Relaxed crystal structures

HfZr2O6 (Pnnm), relaxed in r2SCAN:
{"group": "Pnnm", "cell": {"a": 14.576, "b": 4.858, "c": 3.245}, "sites": [["Hf", "2a", 0, 0, 0], ["Zr", "4g", 0.3338, -0.0005, 0], ["O", "4g", 0.1012, 0.3033, 0], ["O", "4g", 0.4356, 0.3063, 0], ["O", "4g", 0.7687, 0.307, 0]]}
